Relaxed point defects in Hg3CdSe4 (Pmn21)

Each is one defect in a periodic cell, named by the atoms that it adds and removes. Nearby atoms may have rearranged, and its site needn't be the most stable one. Unless it was free, the lattice is the bulk crystal's, which may come from another functional.

Na in place of one Hg atom (Cd6Hg17NaSe24, charge +1), relaxed in r2SCAN:
48
Lattice="0 7.5554 -7.1371 8.7254 0 -7.1371 -8.7254 -7.5554 -7.1371" pbc="T T T"
Cd 0.205 -1.321 -17.847
Se -2.081 -2.372 -16.975
Se 0.977 1.06 -16.8
Se 3.386 1.051 -16.751
Hg 0.1 -6.513 -14.379
Hg 2.145 -2.689 -14.391
Hg -2.186 -2.599 -14.33
Cd -4.325 1.168 -14.321
Hg 6.515 4.871 -14.314
Hg 0.258 1.095 -14.15
Cd 4.116 1.143 -14.124
Se -2.067 2.435 -13.633
Se -2.112 -5.117 -13.443
Se -4.337 -1.311 -13.391
Se 0.017 -1.4 -13.34
Se 2.172 2.602 -13.128
Na 2.285 -4.373 -11.072
Hg -1.74 2.954 -11.12
Hg -2.597 -4.55 -10.967
Hg 6.531 2.733 -10.834
Hg 4.419 6.268 -10.817
Hg -6.499 -5.355 -10.723
Hg -4.529 -1.279 -10.737
Cd 0.008 -1.061 -10.719
Hg 4.249 -1.076 -10.694
Hg 2.22 2.592 -10.416
Se -6.525 -2.793 -9.894
Se -4.188 -6.321 -9.849
Se -2.213 -2.275 -9.805
Se -0.1 1.408 -9.772
Se 4.461 1.401 -9.753
Se -2.256 5.136 -9.837
Se 2.195 5.184 -9.771
Se 2.104 -2.14 -9.639
Hg -2.227 -2.497 -7.127
Hg 2.158 -2.516 -7.059
Hg -0.045 1.197 -7.08
Cd 4.369 1.236 -7.107
Hg 2.17 4.997 -7.101
Se -6.509 -5.202 -6.464
Se 4.404 -1.284 -6.296
Se -2.324 2.377 -6.332
Se 2.168 2.441 -6.262
Se -4.453 -1.382 -6.201
Se -0.056 -1.3 -6.176
Se -0.057 6.175 -6.213
Cd -0.022 -1.21 -3.525
Se -0.11 1.294 -2.742

Na in place of one Hg atom (Cd12Hg35NaSe48, charge -1), relaxed in r2SCAN:
96
Lattice="8.7254 7.5554 -7.1371 -8.7254 7.5554 -7.1371 0 15.1108 7.1371" pbc="T T T"
Cd -0.06 13.822 -10.677
Cd 0.005 21.466 -10.687
Se -2.211 12.553 -9.795
Se 2.182 12.625 -9.849
Se -0.013 16.295 -9.816
Se -0.007 23.965 -9.815
Cd -4.371 8.801 -7.19
Hg -6.533 12.5 -7.155
Hg 2.171 12.568 -7.182
Hg -0.051 16.301 -7.199
Hg -2.164 20.117 -7.176
Hg 2.184 20.135 -7.199
Hg -0.034 8.795 -7.14
Cd 4.371 8.807 -7.132
Hg -2.203 12.565 -7.098
Hg 6.559 12.563 -7.116
Cd 4.4 16.335 -7.102
Cd -4.36 16.363 -7.127
Hg 0.002 23.851 -7.149
Se -6.514 10.027 -6.312
Se 2.183 10.05 -6.268
Se 2.177 17.6 -6.3
Se -2.183 25.157 -6.271
Se 2.179 25.159 -6.257
Se -2.208 10.038 -6.231
Se 6.549 10.037 -6.249
Se -0.001 13.814 -6.207
Se 4.359 13.826 -6.236
Se -4.382 13.862 -6.249
Se -2.189 17.616 -6.236
Se 0 21.372 -6.2
Se -0.005 28.963 -6.212
Hg 2.197 17.655 -3.651
Cd -0.019 6.291 -3.564
Hg 4.382 6.338 -3.579
Hg 6.611 10.023 -3.555
Na -6.518 10.098 -3.563
Hg 2.198 10.101 -3.59
Hg -4.428 13.893 -3.559
Hg 4.39 13.867 -3.56
Hg -6.512 17.637 -3.56
Hg -2.139 17.668 -3.561
Hg 6.534 17.68 -3.556
Hg -4.368 21.397 -3.615
Hg 4.358 21.445 -3.576
Hg -2.164 25.168 -3.597
Hg 2.198 25.224 -3.579
Hg -4.315 6.369 -3.549
Hg -2.199 10.033 -3.524
Cd -0.006 13.846 -3.543
Cd 0.008 21.41 -3.542
Se -2.164 5.014 -2.67
Se 2.178 5.067 -2.704
Se 0.034 8.801 -2.69
Se 4.364 8.838 -2.654
Se -2.197 12.602 -2.717
Se 2.182 12.609 -2.674
Se 6.573 12.586 -2.705
Se -6.578 12.688 -2.677
Se 0.028 16.363 -2.687
Se 4.36 16.387 -2.659
Se -6.545 20.157 -2.668
Se -2.174 20.177 -2.667
Se 2.183 20.151 -2.678
Se 6.545 20.186 -2.665
Se -4.351 23.907 -2.704
Se 0.021 23.919 -2.683
Se 4.371 23.948 -2.657
Se -4.309 8.798 -2.588
Se -4.324 16.409 -2.649
Hg -2.211 12.569 -0.057
Hg 0.045 1.266 -0.031
Hg -0.023 8.757 -0.018
Hg 2.173 12.542 0.007
Cd -4.374 16.35 0.006
Hg 0.002 16.333 -0.012
Cd 4.353 16.362 0.005
Hg -6.558 20.135 0.025
Hg -2.212 20.132 0.02
Hg 2.176 20.105 0.006
Hg 6.564 20.135 0.02
Se 0.02 6.267 0.916
Se 2.177 10.035 0.898
Se -2.172 10.071 0.906
Se -0.014 13.818 0.895
Se 4.367 13.843 0.855
Se -4.366 13.852 0.894
Se -2.191 17.601 0.874
Se 2.183 17.599 0.906
Se -4.373 21.419 0.898
Se -0.008 21.386 0.907
Se 4.36 21.408 0.879
Cd 0.007 13.819 3.551
Hg -2.152 17.624 3.551
Hg 2.182 17.653 3.609
Se 0.007 16.323 4.425

As in place of one Se atom (AsCd6Hg18Se23, charge +1), loosely relaxed in r2SCAN+rVV10:
48
Lattice="0 7.5079 -7.0987 8.6683 0 -7.0987 -8.6683 -7.5079 -7.0987" pbc="T T T"
Hg 2.166 2.066 -17.87
Cd -0.095 -1.057 -17.619
Se -2.285 -2.444 -17.088
Se -0.021 1.432 -16.676
Hg -2.493 -2.726 -14.51
Hg 0.022 -6.307 -14.271
Hg 2.259 -2.363 -14.158
Cd -4.357 1.215 -14.193
Cd 4.36 1.248 -14.123
Hg 0.291 1.204 -13.921
Hg 6.394 5.022 -13.897
Se -0.199 -1.363 -13.694
Se -2.113 2.454 -13.465
Se -2.117 -5.031 -13.293
Se -4.401 -1.276 -13.332
Se 2.3 2.618 -13.179
Cd -0.525 -1.634 -11.173
Hg -2.449 2.997 -11.015
Hg 6.837 2.601 -10.925
Hg 4.081 6.259 -10.795
Hg -2.202 -4.949 -10.664
Hg -4.532 -1.086 -10.701
Hg -6.267 -4.87 -10.646
Hg 2.439 2.456 -10.418
Hg 4.252 -1.175 -10.338
As 1.809 -1.788 -9.913
Se -4.282 -6.331 -9.733
Se -2.463 -2.48 -9.712
Se -6.612 -2.404 -9.737
Se 0.7 0.449 -9.68
Se -4.215 1.394 -9.701
Se 4.719 1.386 -9.715
Se 2.03 4.949 -9.704
Se -2.193 5.083 -9.563
Hg 1.965 -2.731 -7.588
Hg -2.198 -2.374 -7.065
Cd 4.4 1.193 -7.09
Hg 0.211 0.937 -7.005
Hg 2.047 4.958 -7.048
Se -1.979 2.398 -6.443
Se 4.115 -1.32 -6.322
Se -6.478 -4.956 -6.241
Se 2.244 2.457 -6.195
Se -0.036 6.289 -6.088
Se 0.026 -1.482 -6.034
Se -4.33 -1.2 -6.044
Cd -0.078 -1.178 -3.438
Se 0.175 1.326 -2.693

As in place of one Se atom (AsCd6Hg18Se23, charge +3), relaxed in r2SCAN+rVV10:
48
Lattice="0 7.5079 -7.0987 8.6683 0 -7.0987 -8.6683 -7.5079 -7.0987" pbc="T T T"
Cd 0.294 -1.021 -17.622
Se -2.185 -2.568 -16.604
As -1.402 -0.423 -15.721
Hg 2.138 -2.415 -14.545
Cd -4.109 1.244 -14.412
Hg 6.353 5.149 -14.303
Hg 0.359 -6.561 -14.215
Cd 4.476 1.162 -14.187
Hg -2.928 -3.091 -14.008
Se -0.167 -1.298 -13.741
Se -4.477 -1.183 -13.348
Hg 0.281 1.31 -13.349
Se -2.08 2.494 -13.299
Se -1.93 -5.26 -13.166
Se 4.18 -1.259 -13.239
Se 2.461 2.576 -13.162
Se 8.558 6.18 -13.109
Hg 2.619 -4.575 -11.079
Hg 6.583 2.196 -11.008
Hg -6.519 -4.968 -10.848
Hg -4.023 -1.037 -10.77
Hg -2.547 -4.578 -10.711
Cd -0.005 -1.109 -10.697
Hg 4.468 6.157 -10.697
Hg 4.358 -0.943 -10.576
Hg -2.33 2.68 -10.601
Hg 2.339 2.806 -10.439
Se -6.258 -2.432 -10.01
Se 0.02 1.429 -10.024
Se -4.345 -6.258 -9.916
Se 2.145 -2.345 -9.849
Se -4.444 1.347 -9.723
Se 2.142 5.269 -9.673
Se -2.055 -2.335 -9.611
Se 4.461 1.482 -9.593
Hg 0.094 1.182 -7.395
Hg 1.933 -2.627 -7.214
Hg 1.979 4.931 -7.041
Cd 4.499 1.108 -6.917
Hg -2.272 -2.451 -6.821
Se -6.328 -4.964 -6.487
Se 2.248 2.409 -6.365
Se -2.042 2.538 -6.443
Se 4.168 -1.374 -6.207
Se -0.029 -1.197 -6.231
Cd 0.042 -1.045 -3.594
Se -2.143 -2.312 -2.726
Se 0.053 1.414 -2.611

As in place of one Se atom (AsCd6Hg18Se23, charge +2, atomic moments summing to 0.6 μB), loosely relaxed in r2SCAN+rVV10:
48
Lattice="0 7.5079 -7.0987 8.6683 0 -7.0987 -8.6683 -7.5079 -7.0987" pbc="T T T"
Cd -0.109 -1.22 -17.816
Se -2.08 -2.751 -16.978
As -1.115 1.096 -16.851
Hg -0.147 1.462 -14.5
Hg -2.127 -2.326 -14.414
Hg -0.023 -6.519 -14.224
Cd -4.207 1.216 -14.165
Cd 4.281 1.174 -14.157
Hg 2.037 -2.485 -14.088
Hg 6.483 4.924 -14.131
Se -2.096 -4.992 -13.549
Se -4.379 -1.332 -13.426
Se -0.063 -1.124 -13.321
Se 2.052 2.333 -13.337
Se -2.196 2.372 -12.972
Hg -1.927 -4.109 -11.202
Hg 2.548 -4.696 -10.997
Hg -4.226 -1.139 -10.85
Hg -6.859 -4.434 -10.725
Cd -0.023 -1.035 -10.688
Hg 2.189 2.676 -10.696
Hg 4.516 6.138 -10.706
Hg 4.222 -1.176 -10.604
Hg 6.569 2.122 -10.636
Hg -2.204 2.622 -10.264
Se 2.025 -2.481 -9.767
Se 2.226 5.141 -9.79
Se -3.504 -6.409 -9.673
Se -6.502 -2.145 -9.683
Se -4.439 1.271 -9.704
Se 4.261 1.3 -9.663
Se 0.056 1.388 -9.696
Se -2.204 5.178 -9.688
Se -2.157 -2.234 -9.547
Hg 2.192 4.7 -7.206
Hg 2.127 -2.69 -7.091
Hg -0.073 1.115 -7.077
Cd 4.354 1.144 -7.002
Hg -2.273 -2.744 -6.801
Se -6.487 -5.088 -6.422
Se -0.03 -1.378 -6.238
Se 4.278 -1.352 -6.231
Se -4.393 -1.302 -6.16
Se -2.219 2.397 -6.189
Se 0.078 6.072 -6.214
Se 2.169 2.336 -6.101
Cd 0.005 -1.295 -3.628
Se 0.204 1.195 -2.675

As in place of one Se atom (AsCd12Hg36Se47, charge -1), relaxed in r2SCAN+rVV10:
96
Lattice="8.6683 7.5079 -7.0987 -8.6683 7.5079 -7.0987 0 15.0158 7.0987" pbc="T T T"
Cd -0.028 13.766 -10.658
Cd -0.147 21.36 -10.705
Se -2.188 12.537 -9.777
Se 2.16 12.555 -9.787
Se 0.096 16.262 -9.819
Se -0.013 23.837 -9.795
Hg 2.18 19.874 -7.341
Hg -0.019 16.234 -7.184
Cd -4.343 8.748 -7.12
Hg -0.049 8.706 -7.113
Cd 4.318 8.749 -7.083
Hg -6.448 12.45 -7.054
Hg -2.227 12.493 -7.105
Hg 2.132 12.474 -7.119
Hg 6.482 12.478 -7.116
Cd -4.363 16.267 -7.117
Cd 4.285 16.273 -7.125
Hg -2.125 20.037 -7.103
Hg -0.048 23.63 -7.149
Se 4.307 13.773 -6.257
Se -2.181 17.511 -6.26
Se 2.131 24.966 -6.258
Se -6.514 9.946 -6.229
Se -2.197 9.994 -6.208
Se 2.143 9.981 -6.228
Se 6.481 9.989 -6.203
Se -0.024 13.748 -6.22
Se -4.336 13.8 -6.19
Se 2.137 17.486 -6.188
Se 0.046 21.206 -6.163
Se -2.182 24.987 -6.24
Se -0.016 28.753 -6.209
Hg -4.334 6.32 -3.6
Hg 4.314 6.331 -3.568
Hg 2.198 10.065 -3.568
Cd -0.003 13.814 -3.579
Hg 4.284 13.853 -3.605
Hg -2.128 17.593 -3.603
Hg 6.507 17.619 -3.597
Hg -4.349 21.336 -3.596
Hg 4.34 21.379 -3.603
Hg -2.137 25.064 -3.583
Hg 2.2 25.093 -3.607
Cd -0.01 6.285 -3.535
Hg 6.617 10.04 -3.521
Hg -2.186 10.087 -3.523
Hg -6.417 10.294 -3.545
Hg -4.521 13.712 -3.46
Hg -6.43 17.522 -3.535
Hg 2.196 17.6 -3.536
Cd -0.02 21.326 -3.525
Se -2.176 5.035 -2.685
Se -4.353 8.796 -2.668
Se 0.006 8.789 -2.703
Se 4.365 8.819 -2.662
Se 6.427 12.549 -2.674
Se -2.177 12.596 -2.703
Se 2.141 12.56 -2.676
As -6.686 12.656 -2.733
Se -4.261 16.291 -2.674
Se 0.022 16.298 -2.682
Se -6.509 20.049 -2.695
Se -2.175 20.078 -2.666
Se 2.168 20.099 -2.667
Se 6.484 20.092 -2.66
Se -4.32 23.817 -2.666
Se 0.029 23.816 -2.668
Se 2.157 5.061 -2.647
Se 4.358 16.322 -2.641
Se 4.345 23.84 -2.629
Hg -2.238 12.522 -0.051
Hg -0.036 1.216 -0.042
Hg -0.051 8.718 -0.049
Hg 2.146 12.454 -0.011
Cd -4.359 16.231 -0.038
Hg -0.042 16.197 -0.03
Cd 4.306 16.254 0.005
Hg -6.534 19.951 -0.034
Hg -2.197 19.98 -0.005
Hg 2.14 19.972 -0.021
Hg 6.477 19.983 0.005
Se -2.209 10.01 0.844
Se -4.37 21.264 0.844
Se -0.01 6.23 0.852
Se 2.135 9.967 0.885
Se -0.027 13.719 0.896
Se -4.403 13.754 0.862
Se 4.312 13.757 0.85
Se -2.2 17.481 0.868
Se 2.136 17.484 0.876
Se -0.023 21.24 0.914
Se 4.306 21.271 0.873
Cd -0.008 13.779 3.539
Hg -2.138 17.553 3.524
Hg 2.19 17.601 3.538
Se 0.023 16.274 4.399

As in place of one Se atom (AsCd12Hg36Se47, atomic moments summing to 0.7 μB), relaxed in r2SCAN+rVV10:
96
Lattice="8.6683 7.5079 -7.0987 -8.6683 7.5079 -7.0987 0 15.0158 7.0987" pbc="T T T"
Cd -0.041 13.719 -10.671
Cd -0.105 21.345 -10.739
Se -2.207 12.498 -9.789
Se 2.144 12.512 -9.792
Se 0.037 16.207 -9.813
Se -0.035 23.796 -9.782
Hg 2.107 19.925 -7.352
Hg -0.01 16.201 -7.166
Cd -4.375 8.712 -7.128
Hg -0.07 8.674 -7.131
Cd 4.293 8.716 -7.102
Hg -6.481 12.394 -7.087
Hg -2.229 12.445 -7.12
Hg 2.114 12.431 -7.129
Hg 6.442 12.427 -7.132
Cd -4.387 16.228 -7.124
Cd 4.256 16.23 -7.133
Hg -2.173 19.996 -7.109
Hg -0.077 23.631 -7.119
Se -2.2 17.47 -6.273
Se 2.115 24.941 -6.262
Se -6.541 9.907 -6.228
Se 2.119 9.943 -6.239
Se 6.459 9.947 -6.215
Se -2.22 9.954 -6.219
Se -0.044 13.709 -6.22
Se 4.286 13.734 -6.249
Se -4.362 13.755 -6.223
Se 2.125 17.489 -6.215
Se -0.004 21.184 -6.161
Se -2.215 24.965 -6.243
Se -0.041 28.717 -6.219
Hg -4.355 6.287 -3.602
Hg 4.304 6.291 -3.586
Hg 2.168 10.032 -3.581
Cd -0.048 13.763 -3.58
Hg 4.297 13.802 -3.598
Hg 2.169 17.546 -3.565
Hg -2.125 17.56 -3.623
Hg 6.479 17.571 -3.606
Hg -4.362 21.296 -3.592
Hg 4.312 21.33 -3.604
Hg -2.159 25.025 -3.584
Hg 2.175 25.051 -3.607
Cd -0.03 6.254 -3.549
Hg -2.211 10.036 -3.54
Hg 6.561 10.003 -3.538
Hg -6.501 10.22 -3.529
Hg -4.501 13.779 -3.517
Hg -6.477 17.506 -3.541
Cd -0.026 21.274 -3.522
As -6.632 12.611 -2.759
Se -2.194 5.002 -2.695
Se 2.138 5.027 -2.669
Se -4.387 8.759 -2.678
Se -0.02 8.758 -2.709
Se 4.331 8.782 -2.672
Se -2.227 12.543 -2.698
Se 2.126 12.526 -2.688
Se 6.468 12.518 -2.684
Se -0.001 16.246 -2.683
Se -4.287 16.295 -2.666
Se -6.531 20.026 -2.699
Se -2.191 20.035 -2.676
Se 2.152 20.037 -2.668
Se 6.464 20.045 -2.676
Se -4.342 23.778 -2.672
Se 0.006 23.769 -2.683
Se 4.334 16.274 -2.647
Se 4.324 23.795 -2.646
Hg -0.051 1.177 -0.054
Hg -0.059 8.689 -0.051
Hg 2.124 12.431 -0.023
Hg -2.247 12.484 -0.034
Cd -4.378 16.194 -0.019
Hg -0.059 16.185 -0.025
Cd 4.281 16.223 -0.001
Hg -6.551 19.931 -0.036
Hg 2.117 19.939 -0.021
Hg -2.217 19.954 -0.013
Hg 6.453 19.961 -0.011
Se -0.038 6.194 0.828
Se -2.23 9.965 0.837
Se 4.29 13.725 0.848
Se -4.387 21.232 0.841
Se 2.119 9.944 0.878
Se -4.426 13.709 0.858
Se -0.047 13.695 0.881
Se -2.222 17.454 0.862
Se 2.118 17.451 0.875
Se -0.045 21.209 0.902
Se 4.283 21.239 0.859
Cd -0.032 13.745 3.53
Hg -2.161 17.52 3.52
Hg 2.168 17.559 3.542
Se -0.002 16.238 4.39

One interstitial Cu atom (Cd6CuHg18Se24), relaxed in r2SCAN+rVV10 with the lattice free:
49
Lattice="8.7522 -0.0135 -0.0398 -0.0446 7.5808 7.1095 17.4059 0.0227 21.1967" pbc="T T T"
Hg 2.29 2.302 3.471
Hg 6.683 2.585 3.602
Se 4.483 1.245 4.42
Se 8.802 1.228 4.408
Cd 13.103 1.236 7.03
Hg 8.807 1.239 7.103
Hg 10.703 4.963 7.14
Hg 6.3 5.038 7.466
Se 6.549 2.472 7.905
Se 8.584 6.311 7.945
Se 4.135 6.406 7.912
Se 10.971 2.486 7.967
Hg 15.251 2.522 10.555
Hg 4.264 6.316 10.619
Cd 8.647 6.321 10.609
Hg 10.921 2.517 10.673
Se 8.695 1.265 11.43
Se 10.829 5.066 11.446
Se 13.103 1.263 11.503
Se 6.472 5.066 11.45
Hg 17.476 1.282 14.041
Hg 10.838 5.074 14.123
Hg 15.181 5.121 14.088
Cd 13.109 1.341 14.164
Se 15.301 2.564 14.923
Se 10.901 2.541 14.989
Se 8.652 6.297 15.036
Se 13.015 6.326 15.024
Hg 15.51 2.526 17.551
Hg 19.6 2.729 17.595
Hg 13.001 6.329 17.707
Cd 17.377 6.326 17.65
Se 17.559 1.212 18.52
Se 21.875 1.532 18.528
Se 15.218 5.026 18.484
Se 19.546 5.144 18.606
Hg 15.215 5.069 21.122
Hg 17.323 1.283 21.179
Cd 21.832 1.373 21.191
Hg 19.457 5.002 21.325
Se 21.716 6.347 21.933
Se 19.58 2.477 22.029
Se 23.987 2.568 22.089
Se 17.344 6.365 22.112
Cu 22.879 5.673 23.744
Cd 17.264 6.288 24.77
Hg 21.052 6.736 25.315
Se 19.362 4.899 25.651
Se 23.874 5.089 25.692

One Se vacancy (Cd6Hg18Se23, charge +2), relaxed in r2SCAN+rVV10:
47
Lattice="0 7.5079 -7.0987 8.6683 0 -7.0987 -8.6683 -7.5079 -7.0987" pbc="T T T"
Hg 2.227 2.554 -17.791
Cd 0.033 -1.215 -17.638
Se -2.176 -2.453 -16.938
Se 0.028 1.306 -16.897
Hg -0.038 -6.457 -14.38
Hg -2.68 -2.897 -14.449
Hg -0.053 1.854 -14.364
Cd -4.404 1.168 -14.269
Cd 4.302 1.167 -14.269
Hg 6.524 4.934 -14.202
Se -2.137 -5.135 -13.324
Se -4.386 -1.289 -13.348
Se -2.297 2.436 -13.265
Se 2.195 2.389 -13.234
Hg -6.419 -4.976 -10.757
Hg -2.134 -4.94 -10.693
Hg -4.247 -1.131 -10.721
Hg 6.56 2.547 -10.746
Hg 4.302 6.344 -10.707
Hg 4.398 -1.127 -10.562
Hg -2.137 2.625 -10.607
Hg 2.271 2.626 -10.561
Cd 0.011 -1.209 -9.965
Se -6.435 -2.455 -9.855
Se -4.296 -6.197 -9.777
Se 2.233 -2.485 -9.758
Se -4.307 1.315 -9.776
Se 0.034 1.356 -9.793
Se -2.114 5.103 -9.754
Se -2.213 -2.49 -9.699
Se 4.397 1.35 -9.712
Se 2.147 5.117 -9.749
Hg -6.037 -2.905 -7.354
Hg 2.224 -2.636 -7.079
Hg -0.042 1.219 -7.117
Cd 4.319 1.162 -7.078
Hg 2.044 4.952 -7.102
Hg -2.262 -2.519 -6.986
Se 0.011 -1.326 -6.283
Se -2.229 2.427 -6.273
Se 2.164 2.441 -6.281
Se -6.576 -5.14 -6.227
Se 4.343 -1.313 -6.238
Se -4.429 -1.259 -6.139
Se -0.037 6.214 -6.094
Cd 0.022 -1.19 -3.643
Se 0.045 1.301 -2.764

One Se vacancy (Cd6Hg18Se23), relaxed in r2SCAN+rVV10:
47
Lattice="0 7.5079 -7.0987 8.6683 0 -7.0987 -8.6683 -7.5079 -7.0987" pbc="T T T"
Cd -0.014 -1.232 -17.675
Hg 2.152 2.134 -17.727
Se -2.225 -2.409 -16.835
Se -0.104 1.255 -16.748
Hg -0.018 -6.378 -14.205
Hg 2.082 -2.589 -14.163
Hg -2.267 -2.528 -14.176
Cd -4.319 1.179 -14.142
Hg 0.131 1.154 -14.009
Cd 4.267 1.269 -14.048
Hg 6.368 5.172 -14.04
Se 2.155 2.729 -13.52
Se -2.154 2.477 -13.355
Se -2.19 -5.065 -13.321
Se -4.416 -1.294 -13.223
Se -0.032 -1.345 -13.146
Hg 2.135 2.694 -10.894
Hg 4.347 6.38 -10.904
Hg -2.202 -4.886 -10.681
Hg 4.878 -0.914 -10.72
Hg -1.953 2.476 -10.743
Hg -6.433 -4.932 -10.608
Hg -4.289 -1.081 -10.572
Hg 6.507 2.599 -10.643
Cd -0.005 -1.207 -10.504
Se 2.212 5.099 -9.757
Se -4.308 -6.239 -9.694
Se -6.482 -2.418 -9.698
Se -2.187 -2.432 -9.653
Se 0.144 1.27 -9.654
Se 4.258 1.388 -9.711
Se -2.062 4.976 -9.68
Se -4.225 1.407 -9.635
Hg 1.642 -2.871 -8.822
Hg 2.137 4.836 -7.147
Cd 4.316 1.098 -7.024
Hg -2.059 -2.389 -6.92
Hg -0.087 1.046 -6.901
Se 4.013 -1.426 -6.377
Se 0.266 -1.443 -6.219
Se -4.371 -1.27 -6.166
Se 2.162 2.406 -6.158
Se -2.171 2.524 -6.211
Se -6.504 -5.081 -6.149
Se 0.024 6.175 -6.127
Cd 0.037 -1.203 -3.588
Se 0.004 1.297 -2.656

One Se vacancy (Cd6Hg18Se23, charge +2), relaxed in HSE06:
47
Lattice="0 7.5079 -7.0987 8.6683 0 -7.0987 -8.6683 -7.5079 -7.0987" pbc="T T T"
Hg 2.214 2.548 -17.793
Cd 0.032 -1.214 -17.641
Se -2.18 -2.462 -16.931
Se 0.024 1.312 -16.876
Hg -0.035 -6.437 -14.376
Hg -2.657 -2.879 -14.436
Cd -4.389 1.173 -14.272
Cd 4.303 1.177 -14.27
Hg -0.053 1.836 -14.348
Hg 6.518 4.937 -14.203
Se -2.143 -5.119 -13.323
Se -4.375 -1.287 -13.346
Se -2.286 2.457 -13.269
Se 2.192 2.411 -13.245
Hg -6.431 -4.981 -10.756
Hg -2.135 -4.943 -10.685
Hg -4.24 -1.146 -10.718
Hg 6.553 2.541 -10.743
Hg 4.301 6.334 -10.703
Hg 4.384 -1.145 -10.56
Hg -2.142 2.61 -10.6
Hg 2.254 2.61 -10.561
Cd 0.013 -1.218 -9.979
Se -4.302 -6.203 -9.787
Se -6.434 -2.464 -9.846
Se -4.314 1.305 -9.783
Se 0.026 1.34 -9.783
Se -2.121 5.092 -9.759
Se 2.15 5.1 -9.754
Se -2.203 -2.492 -9.695
Se 2.226 -2.496 -9.747
Se 4.388 1.335 -9.728
Hg -6.051 -2.879 -7.341
Hg 2.23 -2.62 -7.073
Hg -0.035 1.223 -7.114
Cd 4.32 1.169 -7.087
Hg 2.055 4.96 -7.1
Hg -2.257 -2.508 -6.985
Se 0.009 -1.318 -6.295
Se -2.217 2.431 -6.271
Se 2.163 2.449 -6.279
Se -6.56 -5.126 -6.235
Se 4.343 -1.304 -6.233
Se -4.414 -1.255 -6.144
Se -0.035 6.218 -6.112
Cd 0.022 -1.203 -3.656
Se 0.038 1.291 -2.766

One Se vacancy (Cd6Hg18Se23), relaxed in HSE06:
47
Lattice="0 7.5079 -7.0987 8.6683 0 -7.0987 -8.6683 -7.5079 -7.0987" pbc="T T T"
Cd 0.002 -1.024 -17.721
Hg 2.057 2.454 -17.637
Se -2.154 -2.424 -16.915
Se 0.009 1.274 -16.502
Hg -2.597 -2.704 -14.364
Hg -0.01 -6.291 -14.319
Hg 2.503 -2.675 -14.344
Cd 4.269 1.34 -14.204
Cd -4.321 1.381 -14.151
Hg 6.448 5.014 -14.199
Hg 0.051 -0.221 -13.465
Se -2.003 2.362 -13.442
Se 1.987 2.373 -13.443
Se -2.143 -5.01 -13.262
Se -4.391 -1.161 -13.294
Hg -2.21 2.628 -10.864
Hg 2.259 2.631 -10.878
Hg -6.414 -4.924 -10.733
Hg 6.498 2.547 -10.713
Hg 4.314 6.378 -10.693
Hg -4.245 -1.167 -10.595
Hg 4.36 -1.168 -10.608
Cd 0.015 -1.071 -10.591
Hg -1.997 -5.023 -10.549
Se 2.135 -2.439 -9.853
Se -6.514 -2.408 -9.814
Se -2.094 -2.448 -9.785
Se -4.314 1.35 -9.767
Se 0.015 1.434 -9.835
Se -2.14 5.074 -9.771
Se 2.174 5.073 -9.777
Se -4.308 -6.16 -9.734
Se 4.327 1.347 -9.745
Hg 2.098 -2.651 -7.174
Hg -0.021 1.199 -7.216
Hg -2.139 -2.631 -7.053
Cd 4.345 1.255 -7.085
Hg 2.117 5.018 -7.117
Se 4.264 -1.251 -6.253
Se -2.163 2.501 -6.258
Se 2.154 2.507 -6.266
Se -6.571 -4.993 -6.159
Se 0.01 -1.251 -6.228
Se -4.291 -1.204 -6.21
Se -0.033 6.281 -6.173
Cd 0.026 -1.179 -3.575
Se 0.033 1.339 -2.734

One Se vacancy (Cd6Hg18Se23, charge +1, atomic moments summing to 0.6 μB), relaxed in HSE06:
47
Lattice="0 7.5079 -7.0987 8.6683 0 -7.0987 -8.6683 -7.5079 -7.0987" pbc="T T T"
Hg 2.204 2.54 -17.78
Cd 0.029 -1.217 -17.651
Se -2.174 -2.457 -16.925
Se 0.019 1.296 -16.879
Hg -0.027 -6.425 -14.375
Hg -2.664 -2.885 -14.433
Cd -4.383 1.172 -14.284
Cd 4.306 1.175 -14.279
Hg -0.044 1.83 -14.345
Hg 6.522 4.936 -14.202
Se -4.378 -1.285 -13.351
Se -2.14 -5.126 -13.323
Se -2.283 2.444 -13.261
Se 2.2 2.403 -13.238
Hg -6.443 -4.97 -10.739
Hg -2.138 -4.951 -10.674
Hg -4.255 -1.154 -10.71
Hg 6.554 2.55 -10.736
Hg 4.312 6.329 -10.694
Hg -2.153 2.615 -10.576
Hg 4.38 -1.143 -10.546
Hg 2.254 2.615 -10.538
Cd 0.013 -1.214 -9.984
Se -4.31 -6.203 -9.797
Se -6.445 -2.456 -9.839
Se 2.222 -2.492 -9.763
Se -4.318 1.303 -9.791
Se 0.028 1.343 -9.807
Se -2.115 5.104 -9.761
Se 2.148 5.113 -9.756
Se -2.202 -2.49 -9.716
Se 4.393 1.345 -9.731
Hg -6.046 -2.876 -7.333
Hg 2.236 -2.625 -7.082
Hg -0.034 1.224 -7.129
Cd 4.317 1.167 -7.093
Hg 2.054 4.956 -7.099
Hg -2.254 -2.521 -7.001
Se 0.015 -1.321 -6.292
Se -2.217 2.43 -6.273
Se 2.165 2.447 -6.275
Se -6.557 -5.13 -6.234
Se 4.348 -1.306 -6.235
Se -4.409 -1.253 -6.144
Se -0.034 6.223 -6.115
Cd 0.023 -1.195 -3.649
Se 0.033 1.291 -2.768
